Relaxed structures: Cmc21 MoP2(010) on I4/mmm Pt2Si(101)

7 cells of MoP2(010) on 8 of Pt2Si(101), with [10-2] along [15-1]; the film is strained by +2.1% and −0.1% in the plane and −0.4% along its normal. The learned potential PET-MAD placed the film on the substrate, for up to three pairs of terminations. DFT then relaxed up to 6 Å on each side of the interface, with the rest of the substrate held and the rest of the film rigid, and the same atoms of each slab alone.

The interface (42 Mo, 84 P, 64 Pt and 32 Si atoms), relaxed in r2SCAN+rVV10:
222
Lattice="9.8447 -3.5694 0 1.9689 10.7082 0 0 0 43.2" pbc="T T F"
Pt 7.873 -1.983 7.405
Pt 1.966 1.586 7.405
Pt 5.904 1.586 7.405
Pt 9.842 1.586 7.405
Pt 3.935 5.156 7.405
Pt 7.873 5.156 7.405
Pt 1.966 8.725 7.405
Pt 5.904 8.725 7.405
Si 9.843 -3.193 7.884
Si 3.936 0.376 7.884
Si 7.874 0.376 7.884
Si 1.968 3.946 7.884
Si 5.905 3.946 7.884
Si 9.843 3.946 7.884
Si 3.936 7.515 7.884
Si 7.874 7.515 7.884
Pt 5.905 -0.781 8.845
Pt 9.843 -0.781 8.845
Pt 3.936 2.788 8.845
Pt 7.874 2.788 8.845
Pt 1.967 6.358 8.845
Pt 5.905 6.358 8.845
Pt 9.843 6.358 8.845
Pt 3.936 9.927 8.845
Pt 9.844 -3.152 10.42
Pt 3.937 0.417 10.42
Pt 7.875 0.417 10.42
Pt 1.968 3.987 10.42
Pt 5.906 3.987 10.42
Pt 9.844 3.987 10.42
Pt 3.937 7.556 10.42
Pt 7.875 7.556 10.42
Si 5.906 -0.802 11.253
Si 9.844 -0.802 11.253
Si 3.937 2.768 11.253
Si 7.875 2.768 11.253
Si 1.968 6.337 11.253
Si 5.906 6.337 11.253
Si 9.844 6.337 11.253
Si 3.937 9.907 11.253
Pt 7.876 -2.017 12.058
Pt 1.969 1.553 12.058
Pt 5.907 1.553 12.058
Pt 9.845 1.553 12.058
Pt 3.938 5.122 12.058
Pt 7.876 5.122 12.058
Pt 1.969 8.691 12.058
Pt 5.907 8.691 12.058
Pt 5.907 -0.931 13.7
Pt 9.845 -0.931 13.7
Pt 3.938 2.639 13.7
Pt 7.876 2.639 13.7
Pt 1.969 6.208 13.7
Pt 5.907 6.208 13.7
Pt 9.845 6.208 13.7
Pt 3.938 9.778 13.7
Si 7.888 -2.143 14.514
Si 1.969 1.426 14.518
Si 5.906 1.428 14.495
Si 9.847 1.411 14.523
Si 3.946 4.978 14.505
Si 7.887 4.999 14.522
Si 1.941 8.55 14.514
Si 5.909 8.563 14.482
Pt 9.864 -3.389 15.314
Pt 3.901 0.205 15.316
Pt 1.993 3.755 15.313
Pt 5.934 3.808 15.342
Pt 3.917 7.346 15.278
Pt 7.891 7.356 15.324
Pt 7.872 0.195 15.369
Pt 9.83 3.764 15.36
Pt 7.926 -2.22 16.943
Pt 9.912 1.284 16.942
Pt 5.813 1.436 16.854
Pt 3.958 4.932 16.933
Pt 5.881 8.516 16.871
Pt 1.954 1.37 16.991
Pt 7.885 5.048 16.974
Pt 1.956 8.489 16.992
Si 3.949 7.279 17.685
Si 0.116 0.058 17.75
Si 3.855 0.191 17.828
Si 2.011 3.678 17.809
Si 9.862 3.751 17.848
Si 7.968 0.143 17.885
Si 5.866 3.818 17.904
Si 7.84 7.399 17.85
Pt 7.873 2.525 18.199
Pt 5.917 -0.937 18.291
Pt 1.996 6.058 18.515
Pt 9.826 6.256 18.646
Pt 3.965 2.536 18.671
Pt 5.915 6.214 18.657
Pt 3.992 9.528 18.729
Pt 9.791 -1.245 18.753
P 5.09 7.94 20.248
P 9.052 -3.038 20.26
P 5.22 -0.067 20.296
P 7.153 2.602 20.317
P 1.388 3.185 20.35
P 9.078 5.054 20.439
P 3.139 5.728 20.431
Mo 5.021 2.149 21.421
Mo 8.989 -0.872 21.519
Mo 3.054 -0.466 21.451
Mo 6.963 4.753 21.5
Mo 8.95 7.249 21.53
P 8.47 1.537 21.646
P 2.558 1.944 21.643
P 4.502 4.553 21.626
Mo 1.104 5.25 21.565
Mo 3.068 7.797 21.575
P 2.564 10.227 21.59
P 6.525 -1.018 21.69
P 10.462 4.092 21.728
P 6.511 7.191 21.716
P 4.512 0.527 23.22
P 6.464 3.083 23.228
P 8.444 -2.526 23.269
P 10.416 0.01 23.284
P 8.427 5.63 23.287
P 2.547 6.136 23.311
P 4.523 8.714 23.273
Mo 7.002 0.649 23.478
Mo 1.081 1.138 23.477
Mo 8.955 3.195 23.492
Mo 3.05 3.682 23.471
Mo 10.928 5.757 23.498
Mo 5.011 6.25 23.485
Mo 7.005 8.803 23.506
P 7.19 -1.538 24.714
P 9.154 1.008 24.711
P 3.256 1.502 24.684
P 11.116 3.564 24.723
P 5.211 4.056 24.687
P 7.167 6.611 24.723
P 3.243 9.674 24.705
P 10.156 -1.803 25.802
P 4.249 -1.293 25.802
P 6.218 1.256 25.802
P 8.187 3.806 25.802
P 2.28 4.316 25.802
P 10.156 6.355 25.802
P 4.249 6.865 25.802
Mo 7.979 -2.175 26.994
Mo 9.948 0.374 26.994
Mo 4.041 0.884 26.994
Mo 6.01 3.434 26.994
Mo 7.979 5.983 26.994
Mo 2.072 6.493 26.994
Mo 4.041 9.043 26.994
P 7.468 0.253 27.262
P 1.561 0.763 27.262
P 9.437 2.803 27.262
P 3.53 3.313 27.262
P 11.406 5.352 27.262
P 5.499 5.862 27.262
P 7.468 8.412 27.262
P 9.437 -1.276 28.8
P 3.53 -0.766 28.8
P 5.499 1.784 28.8
P 7.468 4.333 28.8
P 1.561 4.843 28.8
P 9.437 6.883 28.8
P 3.53 7.393 28.8
Mo 6.01 -0.642 29.068
Mo 7.979 1.907 29.068
Mo 2.072 2.417 29.068
Mo 9.948 4.457 29.068
Mo 4.041 4.967 29.068
Mo 6.01 7.516 29.068
Mo 2.072 10.576 29.068
P 8.185 -0.275 30.259
P 2.279 0.235 30.259
P 10.154 2.275 30.259
P 4.247 2.785 30.259
P 6.216 5.335 30.259
P 8.185 7.884 30.259
P 2.279 8.394 30.259
P 9.152 -3.067 31.357
P 5.214 -0.007 31.357
P 7.183 2.542 31.357
P 1.276 3.052 31.357
P 9.152 5.092 31.357
P 3.245 5.602 31.357
P 5.214 8.151 31.357
Mo 8.967 -0.888 32.557
Mo 3.06 -0.379 32.557
Mo 5.029 2.171 32.557
Mo 6.998 4.721 32.557
Mo 1.091 5.23 32.557
Mo 8.967 7.27 32.557
Mo 3.06 7.78 32.557
P 6.483 -1 32.788
P 8.452 1.549 32.788
P 2.545 2.059 32.788
P 10.421 4.099 32.788
P 4.514 4.609 32.788
P 6.483 7.158 32.788
P 2.545 10.218 32.788
P 8.447 -2.525 34.45
P 10.416 0.025 34.45
P 4.51 0.535 34.45
Mo 7.01 0.63 34.499
Mo 1.103 1.14 34.499
P 6.479 3.084 34.45
Mo 8.979 3.179 34.499
Mo 3.072 3.689 34.499
P 8.447 5.634 34.45
Mo 10.948 5.729 34.499
P 2.541 6.144 34.45
Mo 5.041 6.239 34.499
P 4.51 8.693 34.45
Mo 7.01 8.788 34.499
P 7.108 -1.477 35.831
P 9.077 1.073 35.831
P 3.17 1.582 35.831
P 11.046 3.622 35.831
P 5.139 4.132 35.831
P 7.108 6.682 35.831
P 3.17 9.741 35.831

The strained slab of Cmc21 MoP2(010) alone (42 Mo and 84 P atoms), relaxed in r2SCAN+rVV10:
126
Lattice="9.8447 -3.5694 0 1.9689 10.7082 0 0 0 28.8" pbc="T T F"
P 9.099 -3.026 6.609
P 5.161 0.033 6.609
P 7.13 2.583 6.609
P 1.223 3.093 6.609
P 9.099 5.132 6.609
P 3.192 5.642 6.609
P 5.161 8.192 6.609
Mo 8.992 -0.905 7.868
Mo 3.085 -0.395 7.868
Mo 5.054 2.155 7.868
Mo 7.023 4.704 7.868
Mo 1.116 5.214 7.868
Mo 8.992 7.254 7.868
Mo 3.085 7.764 7.868
P 6.48 -0.991 8.028
P 8.449 1.558 8.028
P 2.542 2.068 8.028
P 10.418 4.108 8.028
P 4.511 4.618 8.028
P 6.48 7.167 8.028
P 2.542 10.227 8.028
P 8.444 -2.517 9.64
P 10.413 0.032 9.64
P 4.506 0.542 9.64
P 6.475 3.092 9.64
P 8.444 5.641 9.64
P 2.537 6.151 9.64
P 4.506 8.701 9.64
Mo 6.994 0.649 9.853
Mo 1.087 1.159 9.853
Mo 8.963 3.199 9.853
Mo 3.056 3.708 9.853
Mo 10.932 5.748 9.853
Mo 5.025 6.258 9.853
Mo 6.994 8.808 9.853
P 7.187 -1.539 11.076
P 9.156 1.011 11.076
P 3.249 1.521 11.076
P 11.125 3.56 11.076
P 5.218 4.07 11.076
P 7.187 6.62 11.076
P 3.249 9.679 11.076
P 10.161 -1.796 12.169
P 4.254 -1.286 12.169
P 6.223 1.264 12.169
P 8.192 3.813 12.169
P 2.285 4.323 12.169
P 10.161 6.363 12.169
P 4.254 6.873 12.169
Mo 7.984 -2.168 13.362
Mo 9.953 0.382 13.362
Mo 4.046 0.892 13.362
Mo 6.015 3.441 13.362
Mo 7.984 5.991 13.362
Mo 2.077 6.501 13.362
Mo 4.046 9.05 13.362
P 7.473 0.261 13.63
P 1.567 0.771 13.63
P 9.442 2.81 13.63
P 3.535 3.32 13.63
P 11.411 5.36 13.63
P 5.504 5.87 13.63
P 7.473 8.419 13.63
P 9.442 -1.269 15.168
P 3.535 -0.759 15.168
P 5.504 1.791 15.168
P 7.473 4.341 15.168
P 1.566 4.85 15.168
P 9.442 6.89 15.168
P 3.535 7.4 15.168
Mo 6.015 -0.635 15.436
Mo 7.984 1.915 15.436
Mo 2.077 2.425 15.436
Mo 9.953 4.464 15.436
Mo 4.046 4.974 15.436
Mo 6.015 7.524 15.436
Mo 2.077 10.583 15.436
P 8.19 -0.267 16.627
P 2.283 0.243 16.627
P 10.159 2.282 16.627
P 4.252 2.792 16.627
P 6.221 5.342 16.627
P 8.19 7.891 16.627
P 2.284 8.401 16.627
P 9.157 -3.059 17.725
P 5.219 0 17.725
P 7.188 2.55 17.725
P 1.281 3.06 17.725
P 9.157 5.099 17.725
P 3.25 5.609 17.725
P 5.219 8.159 17.725
Mo 8.972 -0.881 18.924
Mo 3.065 -0.371 18.924
Mo 5.034 2.178 18.924
Mo 7.003 4.728 18.924
Mo 1.096 5.238 18.924
Mo 8.972 7.278 18.924
Mo 3.065 7.787 18.924
P 6.488 -0.993 19.155
P 8.457 1.557 19.155
P 2.55 2.067 19.155
P 10.426 4.106 19.155
P 4.519 4.616 19.155
P 6.488 7.166 19.155
P 2.55 10.225 19.155
P 8.453 -2.517 20.818
P 10.421 0.032 20.818
P 4.515 0.542 20.818
P 6.484 3.092 20.818
P 8.453 5.641 20.818
P 2.546 6.151 20.818
P 4.515 8.701 20.818
Mo 7.015 0.637 20.866
Mo 1.108 1.147 20.866
Mo 8.984 3.187 20.866
Mo 3.077 3.697 20.866
Mo 10.953 5.736 20.866
Mo 5.046 6.246 20.866
Mo 7.015 8.796 20.866
P 7.113 -1.47 22.199
P 9.082 1.08 22.199
P 3.175 1.59 22.199
P 11.051 3.63 22.199
P 5.144 4.139 22.199
P 7.113 6.689 22.199
P 3.175 9.748 22.199
